Relaxed structures from a DFT study of benzaldehyde adsorbed on amorphous HfO2 with 6.7 OH per nm²

They can include metastable forms and reference structures, such as a clean host or a free molecule. Learned potentials proposed many of the starting structures, and made any amorphous part.

A slab (C7H20Hf28O64), relaxed in r2SCAN+rVV10 with the first 49 atoms held:
119
Lattice="11.0452 0 0 -0.3012 10.8186 0 0 0 34" pbc="T T F"
H 3.936 6.808 5
O 4.146 7.473 5.655
H 0.503 1.544 6.021
H 2.618 3.776 6.006
O 1.034 0.885 6.479
O 1.971 3.436 6.627
H 6.892 8.544 6.691
O 1.544 9.102 6.869
O 9.528 8.735 7.066
Hf 3.057 7.979 7.209
H 4.377 10.627 7.22
O 2.018 6.307 7.3
O 4.565 9.685 7.311
O 6.901 8.257 7.61
Hf -0.088 9.996 7.559
O 10.165 4.413 7.75
Hf 2.333 1.742 7.914
O 4.261 1.958 7.916
Hf 1.026 4.792 7.981
H 6.879 6.044 7.958
O 9.872 0.572 8.287
O 6.962 5.309 8.578
O 7.571 2.533 8.751
Hf 8.725 8.243 8.782
O 1.72 0.124 8.932
Hf 5.617 9.168 9.042
O 1.548 3.061 9.13
Hf 8.717 4.309 9.109
O 3.958 7.954 9.117
Hf 5.618 2.347 9.356
O 9.403 6.454 9.389
O 10.53 9.066 9.431
O 5.564 0.263 9.567
Hf 8.797 1.012 9.78
O 7.66 9.826 9.836
O 0.983 5.385 9.872
O 5.046 4.194 9.951
O 6.887 7.56 9.973
O 9.74 2.813 10.215
Hf 6.206 5.764 10.69
O 1.466 8.172 10.661
Hf 0.733 10.249 10.7
Hf -0.152 6.857 10.828
Hf 0.517 3.438 10.92
O 7.726 4.499 10.956
O 4.279 2.079 11.061
O 6.846 1.814 11.203
Hf 3.387 7.977 11.179
O 5.192 9.052 11.168
O 9.978 0.159 11.239
O 0.989 1.483 11.342
O 4.174 6.112 11.329
O 2.794 10.165 11.546
Hf 5.185 0.302 11.641
O 10.295 5.036 11.595
Hf 4.027 4 11.769
O 9.398 8.091 11.797
Hf 7.373 8.716 11.768
O 2.085 3.88 12.165
O 6.732 6.89 12.475
O 6.686 10.465 12.548
Hf 7.481 3.122 12.593
O 5.776 4.254 12.608
O 0.45 9.893 12.721
O 0.393 6.863 12.916
Hf 10.78 1.057 12.976
O 8.849 1.712 13.202
O -0.081 3.15 13.233
O 3.017 8.105 13.246
O 4.398 0.164 13.512
Hf 10.229 5.145 13.58
Hf 10.151 8.586 13.745
Hf 2.238 10.073 13.743
O 8.286 4.678 13.818
H 5.81 4.847 13.93
O 7.94 8.753 13.869
O 3.206 5.21 14.018
O 1.562 1.225 14.071
O 6.539 1.884 14.091
Hf 7.942 0.169 14.236
Hf 1.854 3.312 14.154
O 3.897 2.869 14.284
Hf 7.427 6.692 14.377
Hf 1.923 6.801 14.375
O 9.649 10.503 14.358
O 9.462 6.824 14.62
O 0.748 5.042 14.822
O 5.897 5.275 14.861
O 0.986 8.61 14.863
Hf 4.906 1.304 15.065
O 6.124 10.637 15.666
O 3.085 10.666 15.7
H 7.441 3.095 15.798
Hf 4.173 4.661 15.785
H 6.008 9.703 15.916
O 8.701 1.532 16.012
O 6.665 7.586 16.005
C 8.354 2.688 16.25
O 2.344 3.576 16.247
O 2.962 6.448 16.173
H 2.457 10.726 16.424
O 5.035 2.78 16.611
H 1.66 4.163 16.594
H 6.047 7.083 16.557
H 7.63 5.136 16.81
H 3.17 6.903 16.992
C 9.107 3.605 17.091
C 8.588 4.893 17.261
H 10.729 2.261 17.513
O 4.886 5.486 17.511
H 5.173 2.736 17.558
C 10.334 3.259 17.668
H 5.587 5.101 18.041
C 9.292 5.843 17.983
H 8.899 6.848 18.077
C -0.02 4.204 18.406
C 10.511 5.494 18.554
H 0.932 3.948 18.858
H 0.03 6.23 19.113

A slab (C7H20Hf28O64), relaxed in r2SCAN+rVV10 with the first 49 atoms held:
119
Lattice="11.0452 0 0 -0.3012 10.8186 0 0 0 34" pbc="T T F"
H 3.936 6.808 5
O 4.146 7.473 5.655
H 0.503 1.544 6.021
H 2.618 3.776 6.006
O 1.034 0.885 6.479
O 1.971 3.436 6.627
H 6.892 8.544 6.691
O 1.544 9.102 6.869
O 9.528 8.735 7.066
Hf 3.057 7.979 7.209
H 4.377 10.627 7.22
O 2.018 6.307 7.3
O 4.565 9.685 7.311
O 6.901 8.257 7.61
Hf -0.088 9.996 7.559
O 10.165 4.413 7.75
Hf 2.333 1.742 7.914
O 4.261 1.958 7.916
Hf 1.026 4.792 7.981
H 6.879 6.044 7.958
O 9.872 0.572 8.287
O 6.962 5.309 8.578
O 7.571 2.533 8.751
Hf 8.725 8.243 8.782
O 1.72 0.124 8.932
Hf 5.617 9.168 9.042
O 1.548 3.061 9.13
Hf 8.717 4.309 9.109
O 3.958 7.954 9.117
Hf 5.618 2.347 9.356
O 9.403 6.454 9.389
O 10.53 9.066 9.431
O 5.564 0.263 9.567
Hf 8.797 1.012 9.78
O 7.66 9.826 9.836
O 0.983 5.385 9.872
O 5.046 4.194 9.951
O 6.887 7.56 9.973
O 9.74 2.813 10.215
Hf 6.206 5.764 10.69
O 1.466 8.172 10.661
Hf 0.733 10.249 10.7
Hf -0.152 6.857 10.828
Hf 0.517 3.438 10.92
O 7.726 4.499 10.956
O 4.279 2.079 11.061
O 6.846 1.814 11.203
Hf 3.387 7.977 11.179
O 5.192 9.052 11.168
O 9.974 0.158 11.244
O 0.988 1.483 11.346
O 4.172 6.112 11.329
O 2.79 10.164 11.545
Hf 5.187 0.305 11.644
O 10.3 5.036 11.597
Hf 4.025 4.001 11.763
O 9.402 8.089 11.798
Hf 7.376 8.714 11.759
O 2.084 3.874 12.168
O 6.729 6.893 12.473
O 6.689 10.459 12.532
Hf 7.477 3.114 12.612
O 5.77 4.247 12.606
O 0.447 9.897 12.725
O 0.394 6.865 12.92
Hf 10.781 1.057 12.976
O 8.852 1.704 13.221
O -0.083 3.15 13.244
O 3.017 8.107 13.248
O 4.386 0.18 13.506
Hf 10.228 5.146 13.582
Hf 10.156 8.585 13.749
Hf 2.241 10.076 13.743
O 8.282 4.692 13.803
H 5.805 4.854 13.919
O 7.947 8.759 13.863
O 3.207 5.204 14.02
O 1.549 1.226 14.091
O 6.529 1.862 14.063
Hf 7.935 0.145 14.225
Hf 1.859 3.319 14.162
O 3.889 2.861 14.313
Hf 7.426 6.688 14.37
Hf 1.928 6.8 14.378
O 9.656 10.508 14.389
O 9.463 6.828 14.626
O 0.748 5.046 14.828
O 5.895 5.288 14.846
O 0.985 8.609 14.869
Hf 4.924 1.303 15.074
O 6.108 10.597 15.638
O 3.098 10.651 15.695
Hf 4.191 4.659 15.789
H 5.993 9.66 15.876
O 8.491 1.502 16.023
O 6.657 7.59 15.993
O 2.966 6.448 16.177
O 2.347 3.599 16.256
H 7.822 3.91 16.444
H 2.495 10.674 16.442
H 10.42 1.191 16.528
H 6.038 7.076 16.536
C 9.535 1.852 16.561
O 5.051 2.791 16.606
H 1.681 4.219 16.582
C 8.698 4.131 17.048
H 3.196 6.919 16.981
C 9.68 3.141 17.213
H 5.549 2.796 17.424
H 8.169 6.175 17.446
O 4.929 5.519 17.488
C 8.898 5.385 17.599
C 10.84 3.409 17.944
H 0.553 2.641 18.044
H 5.641 5.146 18.01
C 10.062 5.648 18.322
C -0.018 4.663 18.506
H 10.22 6.638 18.734
H 0.883 4.879 19.067

A slab (C7H20Hf28O64), relaxed in r2SCAN+rVV10 with the first 49 atoms held:
119
Lattice="11.0452 0 0 -0.3012 10.8186 0 0 0 34" pbc="T T F"
H 3.936 6.808 5
O 4.146 7.473 5.655
H 0.503 1.544 6.021
H 2.618 3.776 6.006
O 1.034 0.885 6.479
O 1.971 3.436 6.627
H 6.892 8.544 6.691
O 1.544 9.102 6.869
O 9.528 8.735 7.066
Hf 3.057 7.979 7.209
H 4.377 10.627 7.22
O 2.018 6.307 7.3
O 4.565 9.685 7.311
O 6.901 8.257 7.61
Hf -0.088 9.996 7.559
O 10.165 4.413 7.75
Hf 2.333 1.742 7.914
O 4.261 1.958 7.916
Hf 1.026 4.792 7.981
H 6.879 6.044 7.958
O 9.872 0.572 8.287
O 6.962 5.309 8.578
O 7.571 2.533 8.751
Hf 8.725 8.243 8.782
O 1.72 0.124 8.932
Hf 5.617 9.168 9.042
O 1.548 3.061 9.13
Hf 8.717 4.309 9.109
O 3.958 7.954 9.117
Hf 5.618 2.347 9.356
O 9.403 6.454 9.389
O 10.53 9.066 9.431
O 5.564 0.263 9.567
Hf 8.797 1.012 9.78
O 7.66 9.826 9.836
O 0.983 5.385 9.872
O 5.046 4.194 9.951
O 6.887 7.56 9.973
O 9.74 2.813 10.215
Hf 6.206 5.764 10.69
O 1.466 8.172 10.661
Hf 0.733 10.249 10.7
Hf -0.152 6.857 10.828
Hf 0.517 3.438 10.92
O 7.726 4.499 10.956
O 4.279 2.079 11.061
O 6.846 1.814 11.203
Hf 3.387 7.977 11.179
O 5.192 9.052 11.168
O 9.973 0.158 11.244
O 0.987 1.483 11.346
O 4.172 6.112 11.329
O 2.79 10.163 11.544
Hf 5.187 0.305 11.644
O 10.3 5.036 11.597
Hf 4.025 4.001 11.763
O 9.402 8.089 11.797
Hf 7.376 8.714 11.759
O 2.084 3.874 12.169
O 6.729 6.893 12.473
O 6.689 10.459 12.532
Hf 7.477 3.114 12.612
O 5.77 4.247 12.607
O 0.447 9.897 12.725
O 0.393 6.865 12.92
Hf 10.78 1.057 12.977
O 8.852 1.704 13.221
O -0.084 3.15 13.244
O 3.017 8.107 13.248
O 4.386 0.18 13.506
Hf 10.226 5.146 13.582
Hf 10.155 8.585 13.749
Hf 2.241 10.076 13.743
O 8.282 4.692 13.802
H 5.806 4.852 13.921
O 7.948 8.76 13.862
O 3.207 5.204 14.02
O 1.548 1.226 14.091
O 6.528 1.863 14.063
Hf 7.935 0.145 14.225
Hf 1.859 3.318 14.161
O 3.889 2.861 14.313
Hf 7.423 6.689 14.369
Hf 1.928 6.8 14.378
O 9.656 10.508 14.39
O 9.46 6.828 14.626
O 0.747 5.047 14.827
O 5.895 5.286 14.848
O 0.985 8.609 14.869
Hf 4.924 1.302 15.075
O 6.106 10.594 15.635
O 3.097 10.651 15.695
Hf 4.189 4.658 15.789
H 5.992 9.655 15.869
O 8.484 1.499 16.025
O 6.64 7.601 15.982
O 2.965 6.447 16.177
O 2.344 3.601 16.256
H 7.78 3.897 16.444
H 2.493 10.676 16.441
H 10.419 1.218 16.523
H 6.021 7.088 16.524
C 9.525 1.866 16.558
O 5.048 2.789 16.607
H 1.678 4.223 16.576
C 8.655 4.132 17.043
H 3.195 6.918 16.981
C 9.653 3.158 17.206
H 5.526 2.792 17.436
H 8.096 6.169 17.441
O 4.929 5.518 17.487
C 8.837 5.39 17.592
C 10.812 3.446 17.933
H 0.537 2.689 18.032
H 5.648 5.146 18.001
C 10.001 5.674 18.308
C -0.063 4.704 18.49
H 10.145 6.667 18.717
H 0.837 4.936 19.046

A slab (C7H20Hf28O64), relaxed in r2SCAN+rVV10 with the first 49 atoms held:
119
Lattice="11.0452 0 0 -0.3012 10.8186 0 0 0 34" pbc="T T F"
H 3.936 6.808 5
O 4.146 7.473 5.655
H 0.503 1.544 6.021
H 2.618 3.776 6.006
O 1.034 0.885 6.479
O 1.971 3.436 6.627
H 6.892 8.544 6.691
O 1.544 9.102 6.869
O 9.528 8.735 7.066
Hf 3.057 7.979 7.209
H 4.377 10.627 7.22
O 2.018 6.307 7.3
O 4.565 9.685 7.311
O 6.901 8.257 7.61
Hf -0.088 9.996 7.559
O 10.165 4.413 7.75
Hf 2.333 1.742 7.914
O 4.261 1.958 7.916
Hf 1.026 4.792 7.981
H 6.879 6.044 7.958
O 9.872 0.572 8.287
O 6.962 5.309 8.578
O 7.571 2.533 8.751
Hf 8.725 8.243 8.782
O 1.72 0.124 8.932
Hf 5.617 9.168 9.042
O 1.548 3.061 9.13
Hf 8.717 4.309 9.109
O 3.958 7.954 9.117
Hf 5.618 2.347 9.356
O 9.403 6.454 9.389
O 10.53 9.066 9.431
O 5.564 0.263 9.567
Hf 8.797 1.012 9.78
O 7.66 9.826 9.836
O 0.983 5.385 9.872
O 5.046 4.194 9.951
O 6.887 7.56 9.973
O 9.74 2.813 10.215
Hf 6.206 5.764 10.69
O 1.466 8.172 10.661
Hf 0.733 10.249 10.7
Hf -0.152 6.857 10.828
Hf 0.517 3.438 10.92
O 7.726 4.499 10.956
O 4.279 2.079 11.061
O 6.846 1.814 11.203
Hf 3.387 7.977 11.179
O 5.192 9.052 11.168
O 9.964 0.167 11.257
O 0.987 1.481 11.341
O 4.176 6.115 11.333
O 2.797 10.176 11.543
Hf 5.153 0.3 11.633
O 10.295 5.041 11.595
Hf 7.38 8.697 11.747
Hf 4.032 3.994 11.781
O 9.405 8.092 11.79
O 2.085 3.902 12.153
O 6.739 6.886 12.467
O 6.689 10.461 12.495
Hf 7.49 3.129 12.605
O 5.788 4.252 12.6
O 0.454 9.905 12.727
O 0.391 6.873 12.921
Hf 10.789 1.064 12.988
O -0.069 3.158 13.219
O 3.011 8.119 13.246
O 8.862 1.725 13.261
O 4.419 0.169 13.52
Hf 10.229 5.153 13.581
Hf 10.156 8.593 13.744
O 8.291 4.695 13.815
O 7.938 8.76 13.84
Hf 2.25 10.092 13.756
H 5.809 4.875 13.902
O 3.203 5.227 14.019
Hf 7.907 0.134 14.149
O 1.569 1.231 14.072
O 6.575 1.878 14.105
Hf 1.867 3.334 14.142
O 3.895 2.861 14.198
Hf 7.428 6.7 14.382
Hf 1.926 6.81 14.381
O 9.626 10.512 14.37
O 9.469 6.839 14.629
O 0.745 5.045 14.831
O 5.891 5.32 14.821
O 0.984 8.634 14.872
Hf 4.919 1.363 15.068
O 3.126 10.686 15.703
O 6.183 10.676 15.665
Hf 4.207 4.713 15.8
H 6.065 9.746 15.935
O 6.674 7.622 15.988
O 2.391 3.59 16.224
O 2.92 6.466 16.189
H 2.601 10.631 16.504
O 5.051 2.845 16.566
H 1.747 4.204 16.595
H 6.085 7.107 16.566
H 1.175 1.529 16.825
H 3.165 6.929 16.994
C 0.125 1.447 17.073
H 10.85 3.579 17.089
H -0.197 10.119 17.069
C 10.567 0.203 17.224
C 10.409 2.595 17.217
H 5.741 2.971 17.239
O 4.947 5.613 17.437
C 9.209 0.104 17.532
C 9.05 2.507 17.532
H 8.878 4.674 17.577
H 8.444 9.948 17.633
C 8.452 1.251 17.694
C 8.3 3.741 17.728
H 7.4 1.19 17.943
H 5.688 5.201 17.896
O 7.125 3.803 18.057
